Relaxed crystal structures

BaZr8Te9 (P-6m2), relaxed in r2SCAN:
{"group": "P-6m2", "cell": {"a": 3.876, "c": 35.567}, "sites": [["Ba", "1e", "2/3", "1/3", 0], ["Te", "2g", 0, 0, 0.0722], ["Zr", "2h", "1/3", "2/3", 0.124], ["Te", "2g", 0, 0, 0.1783], ["Zr", "2h", "1/3", "2/3", 0.2315], ["Te", "2g", 0, 0, 0.2854], ["Zr", "2h", "1/3", "2/3", 0.3391], ["Te", "2g", 0, 0, 0.3927], ["Zr", "2h", "1/3", "2/3", 0.4463], ["Te", "1b", 0, 0, 0.5]]}

CsZr8Te9 (P-6m2), relaxed in r2SCAN:
{"group": "P-6m2", "cell": {"a": 3.862, "c": 36.404}, "sites": [["Cs", "1e", "2/3", "1/3", 0], ["Te", "2g", 0, 0, 0.0808], ["Zr", "2h", "1/3", "2/3", 0.1313], ["Te", "2g", 0, 0, 0.1848], ["Zr", "2h", "1/3", "2/3", 0.237], ["Te", "2g", 0, 0, 0.2898], ["Zr", "2h", "1/3", "2/3", 0.3424], ["Te", "2g", 0, 0, 0.3949], ["Zr", "2h", "1/3", "2/3", 0.4475], ["Te", "1b", 0, 0, 0.5]]}

Cs2Zr10Se15 (P321), relaxed in r2SCAN:
{"group": "P321", "cell": {"a": 6.722, "c": 18.047}, "sites": [["Cs", "2d", "1/3", "2/3", 0.0017], ["Se", "6g", 0.3308, 0.0005, 0.1547], ["Zr", "2c", 0, 0, 0.243], ["Zr", "2d", "1/3", "2/3", 0.2434], ["Zr", "2d", "1/3", "2/3", 0.7643], ["Se", "6g", 0.6657, 0.0155, 0.33], ["Zr", "2c", 0, 0, 0.413], ["Zr", "2d", "1/3", "2/3", 0.4132], ["Se", "3f", 0.3349, 0, 0.5]]}

CsZr3CoP2Se2 (P3m1), relaxed in r2SCAN:
{"group": "P3m1", "cell": {"a": 3.809, "c": 15.177}, "sites": [["Cs", "1c", "2/3", "1/3", 0], ["Se", "1a", 0, 0, 0.1756], ["Zr", "1b", "1/3", "2/3", 0.2881], ["Co", "1a", 0, 0, 0.3939], ["P", "1c", "2/3", "1/3", 0.402], ["Zr", "1b", "1/3", "2/3", 0.5188], ["P", "1a", 0, 0, 0.6127], ["Zr", "1c", "2/3", "1/3", 0.705], ["Se", "1b", "1/3", "2/3", 0.8156]]}

CsZr3CoP2S2 (R-3m), relaxed in r2SCAN:
{"group": "R-3m", "cell": {"a": 3.795, "c": 87.117}, "sites": [["Cs", "3a", 0, 0, 0], ["Cs", "3b", 0, 0, 0.5], ["S", "6c", 0, 0, 0.3632], ["Zr", "6c", 0, 0, 0.7137], ["P", "6c", 0, 0, 0.0654], ["Co", "6c", 0, 0, 0.4037], ["Zr", "6c", 0, 0, 0.7528], ["P", "6c", 0, 0, 0.4363], ["Zr", "6c", 0, 0, 0.1196], ["S", "6c", 0, 0, 0.8036]]}

CsZr3CoP2S2 (R-3m), relaxed in PBEsol:
{"group": "R-3m", "cell": {"a": 3.763, "c": 85.707}, "sites": [["Cs", "3a", 0, 0, 0], ["Cs", "3b", 0, 0, 0.5], ["S", "6c", 0, 0, 0.3629], ["Zr", "6c", 0, 0, 0.7135], ["P", "6c", 0, 0, 0.0655], ["Co", "6c", 0, 0, 0.4036], ["Zr", "6c", 0, 0, 0.7531], ["P", "6c", 0, 0, 0.4364], ["Zr", "6c", 0, 0, 0.1197], ["S", "6c", 0, 0, 0.8039]]}

CsZr3CoAs2S2 (R-3m), relaxed in r2SCAN:
{"group": "R-3m", "cell": {"a": 3.891, "c": 87.473}, "sites": [["Cs", "3a", 0, 0, 0], ["Cs", "3b", 0, 0, 0.5], ["S", "6c", 0, 0, 0.3628], ["Zr", "6c", 0, 0, 0.7128], ["As", "6c", 0, 0, 0.0647], ["Co", "6c", 0, 0, 0.4039], ["Zr", "6c", 0, 0, 0.7523], ["As", "6c", 0, 0, 0.4367], ["Zr", "6c", 0, 0, 0.1206], ["S", "6c", 0, 0, 0.804]]}

CsCoZr3SiS3 (R-3m), relaxed in r2SCAN:
{"group": "R-3m", "cell": {"a": 3.843, "c": 86.359}, "sites": [["Cs", "3a", 0, 0, 0], ["Cs", "3b", 0, 0, 0.5], ["S", "6c", 0, 0, 0.3634], ["Zr", "6c", 0, 0, 0.7138], ["Si", "6c", 0, 0, 0.0661], ["Co", "6c", 0, 0, 0.4046], ["Zr", "6c", 0, 0, 0.7532], ["S", "6c", 0, 0, 0.4369], ["Zr", "6c", 0, 0, 0.1199], ["S", "6c", 0, 0, 0.8035]]}

CsZr3CoP2S2 (P21/m), relaxed in r2SCAN:
{"group": "P2_1/m", "cell": {"a": 6.465, "b": 3.735, "c": 15.32, "beta": 98.41}, "sites": [["Cs", "2e", 0.2443, 0.25, 0.4979], ["Zr", "2e", 0.7397, 0.25, 0.0004], ["Zr", "2e", 0.816, 0.25, 0.2271], ["Zr", "2e", 0.3299, 0.75, 0.2288], ["P", "2e", 0.1082, 0.25, 0.1159], ["P", "2e", 0.6186, 0.75, 0.119], ["Co", "2e", 0.4454, 0.25, 0.109], ["S", "2e", 0.527, 0.25, 0.3322], ["S", "2e", 0.0213, 0.75, 0.3232]]}

CsNaZr6Co2P4S4 (R-3m), relaxed in r2SCAN:
{"group": "R-3m", "cell": {"a": 3.773, "c": 83.077}, "sites": [["Cs", "3a", 0, 0, 0], ["Na", "3b", 0, 0, 0.5], ["S", "6c", 0, 0, 0.3647], ["Zr", "6c", 0, 0, 0.7161], ["P", "6c", 0, 0, 0.0688], ["Co", "6c", 0, 0, 0.4072], ["Zr", "6c", 0, 0, 0.7574], ["P", "6c", 0, 0, 0.4419], ["Zr", "6c", 0, 0, 0.1259], ["S", "6c", 0, 0, 0.8112]]}

CsZr3CoP2Se2 (P3m1), no spin, relaxed in r2SCAN:
{"group": "P3m1", "cell": {"a": 3.834, "c": 14.973}, "sites": [["Cs", "1c", "2/3", "1/3", 0], ["Se", "1a", 0, 0, 0.1794], ["Zr", "1b", "1/3", "2/3", 0.2889], ["Co", "1a", 0, 0, 0.4234], ["P", "1c", "2/3", "1/3", 0.3944], ["Zr", "1b", "1/3", "2/3", 0.5139], ["P", "1a", 0, 0, 0.6103], ["Zr", "1c", "2/3", "1/3", 0.7052], ["Se", "1b", "1/3", "2/3", 0.8163]]}

RbZr3CoP2S2 (R-3m), relaxed in r2SCAN:
{"group": "R-3m", "cell": {"a": 3.783, "c": 84.976}, "sites": [["Rb", "3a", 0, 0, 0], ["Rb", "3b", 0, 0, 0.5], ["S", "6c", 0, 0, 0.3616], ["Zr", "6c", 0, 0, 0.7126], ["P", "6c", 0, 0, 0.0649], ["Co", "6c", 0, 0, 0.4032], ["Zr", "6c", 0, 0, 0.7529], ["P", "6c", 0, 0, 0.4369], ["Zr", "6c", 0, 0, 0.1206], ["S", "6c", 0, 0, 0.8052]]}

Zr5O4 (I4/m), relaxed in r2SCAN:
{"group": "I4/m", "cell": {"a": 7.261, "c": 4.532}, "sites": [["Zr", "2a", 0, 0, 0], ["Zr", "8h", 0.3933, 0.2149, 0], ["O", "8h", 0.091, 0.3202, 0]]}

NaZr2PS2 (P-3m1), relaxed in r2SCAN:
{"group": "P-3m1", "cell": {"a": 3.74, "c": 9.671}, "sites": [["Na", "1a", 0, 0, 0], ["P", "1b", 0, 0, 0.5], ["S", "2d", "1/3", "2/3", 0.1907], ["Zr", "2d", "1/3", "2/3", 0.6484]]}

CsNaZr6Co2P4S4 (R-3m), relaxed in r2SCAN:
{"group": "R-3m", "cell": {"a": 3.834, "c": 82.844}, "sites": [["Cs", "3a", 0, 0, 0], ["Na", "3b", 0, 0, 0.5], ["S", "6c", 0, 0, 0.6981], ["Zr", "6c", 0, 0, 0.3815], ["P", "6c", 0, 0, 0.07], ["Co", "6c", 0, 0, 0.4099], ["Zr", "6c", 0, 0, 0.7584], ["P", "6c", 0, 0, 0.4423], ["Zr", "6c", 0, 0, 0.1264], ["S", "6c", 0, 0, 0.8113]]}
